Relaxed structures from a DFT study of cyclo[C(CH2CH3)(Si)CHCHCHCH] adsorbed on Ru/Si-terminated CsCl-type RuSi(110)

They can include metastable forms and reference structures, such as a clean host or a free molecule. Learned potentials proposed many of the starting structures, and made any amorphous part.

A slab (C7H9Ru32Si33), relaxed in rev-vdW-DF2 with the first 32 atoms held:
81
Lattice="10.1525 0 0 -3.3842 9.5719 0 0 0 25" pbc="T T F"
Ru 0.846 1.196 6
Si 3.384 1.196 6
Ru 5.922 1.196 6
Si 8.46 1.196 6
Si 0 3.59 6
Ru 2.538 3.59 6
Si 5.076 3.59 6
Ru 7.614 3.59 6
Ru -0.846 5.982 6
Si 1.692 5.982 6
Ru 4.23 5.982 6
Si 6.768 5.982 6
Si -1.692 8.375 6
Ru 0.846 8.375 6
Si 3.384 8.375 6
Ru 5.922 8.375 6
Si 0 0 8.072
Ru 2.538 0 8.072
Si 5.076 0 8.072
Ru 7.614 0 8.072
Ru -0.846 2.393 8.072
Si 1.692 2.393 8.072
Ru 4.23 2.393 8.072
Si 6.768 2.393 8.072
Si -1.692 4.786 8.072
Ru 0.846 4.786 8.072
Si 3.384 4.786 8.072
Ru 5.922 4.786 8.072
Ru -2.538 7.179 8.072
Si 0 7.179 8.072
Ru 2.538 7.179 8.072
Si 5.076 7.179 8.072
Ru 0.803 1.22 10.129
Ru 5.932 1.199 10.081
Ru 2.502 3.622 10.129
Ru 7.616 3.577 10.136
Ru -0.834 5.984 10.136
Ru 4.25 5.961 10.116
Ru 0.846 8.365 10.081
Ru 5.948 8.365 10.115
Si 3.408 1.18 10.171
Si 8.456 1.181 10.212
Si 0.016 3.578 10.208
Si 5.056 3.561 10.157
Si 1.705 5.992 10.212
Si 6.742 6 10.213
Si -1.672 8.405 10.155
Si 3.378 8.38 10.16
Si -1.616 4.733 12.029
Ru 4.237 2.384 12.112
Ru 2.546 7.218 12.125
Ru -0.837 9.568 12.112
Ru 4.197 9.553 12.125
Si 1.755 2.348 12.158
Ru 5.922 4.784 12.216
Ru -2.537 7.181 12.213
Ru -0.824 2.42 12.313
Si 6.755 2.378 12.252
Ru 0.83 4.756 12.313
Si 3.411 4.809 12.264
Si 0.008 7.196 12.254
Si 5.041 7.205 12.259
Si 6.756 9.539 12.265
Si 5.067 0.006 12.363
Si 7.327 5.591 13.972
C 0.027 2.654 14.406
C 0.894 3.866 14.406
C 8.825 3.078 14.485
C 0.057 5.013 14.488
H 0.392 1.688 14.758
H 1.927 3.832 14.753
C -1.364 4.567 14.836
H 8.039 2.426 14.873
H 0.431 5.966 14.864
C -1.57 4.673 16.378
H 7.753 6.695 16.465
H 7.633 4.168 16.629
H -0.647 6.629 16.729
H -0.767 4.093 16.87
C -1.591 6.1 16.922
H -1.758 6.096 18.009

A slab (C7H9Ru32Si33), relaxed in rev-vdW-DF2 with the first 32 atoms held:
81
Lattice="10.1525 0 0 -3.3842 9.5719 0 0 0 25" pbc="T T F"
Ru 0.846 1.196 6
Si 3.384 1.196 6
Ru 5.922 1.196 6
Si 8.46 1.196 6
Si 0 3.59 6
Ru 2.538 3.59 6
Si 5.076 3.59 6
Ru 7.614 3.59 6
Ru -0.846 5.982 6
Si 1.692 5.982 6
Ru 4.23 5.982 6
Si 6.768 5.982 6
Si -1.692 8.375 6
Ru 0.846 8.375 6
Si 3.384 8.375 6
Ru 5.922 8.375 6
Si 0 0 8.072
Ru 2.538 0 8.072
Si 5.076 0 8.072
Ru 7.614 0 8.072
Ru -0.846 2.393 8.072
Si 1.692 2.393 8.072
Ru 4.23 2.393 8.072
Si 6.768 2.393 8.072
Si -1.692 4.786 8.072
Ru 0.846 4.786 8.072
Si 3.384 4.786 8.072
Ru 5.922 4.786 8.072
Ru -2.538 7.179 8.072
Si 0 7.179 8.072
Ru 2.538 7.179 8.072
Si 5.076 7.179 8.072
Ru 0.847 1.184 10.136
Ru 5.886 1.229 10.129
Ru 2.55 3.592 10.136
Ru 7.634 3.568 10.116
Ru -0.819 5.971 10.116
Ru 4.231 5.972 10.081
Ru 0.803 8.399 10.129
Ru 5.932 8.378 10.081
Si 3.4 1.186 10.208
Si 8.44 1.168 10.156
Si -0.025 3.607 10.213
Si 5.089 3.599 10.211
Si 1.712 6.011 10.156
Si 6.762 5.987 10.16
Si -1.697 8.36 10.211
Si 3.408 8.358 10.171
Si 1.767 2.34 12.029
Ru 5.93 4.824 12.125
Ru 2.548 7.175 12.111
Ru 7.581 7.159 12.125
Ru 4.237 9.564 12.112
Ru 9.306 2.389 12.215
Ru 0.849 4.787 12.216
Si 1.755 9.527 12.158
Ru 2.559 0.027 12.312
Ru 4.212 2.364 12.314
Si 6.794 2.415 12.264
Si 3.393 4.803 12.254
Si 8.425 4.811 12.259
Si -0.013 7.147 12.264
Si 6.755 9.557 12.254
Si 5.067 7.185 12.363
Si 0.556 3.195 13.974
C 3.416 0.259 14.402
C 4.276 1.477 14.403
C 2.06 0.674 14.495
C 3.431 2.617 14.496
H 5.31 1.448 14.752
C 2.014 2.162 14.838
H 0.405 8.867 14.751
H 1.28 0.013 14.88
H 3.792 3.573 14.881
C 1.755 2.343 16.37
H 0.734 1.978 16.584
H 1.746 3.427 16.584
H 2.755 0.562 17.163
H 3.77 2.021 17.166
C 2.745 1.651 17.31
H 2.464 1.845 18.355
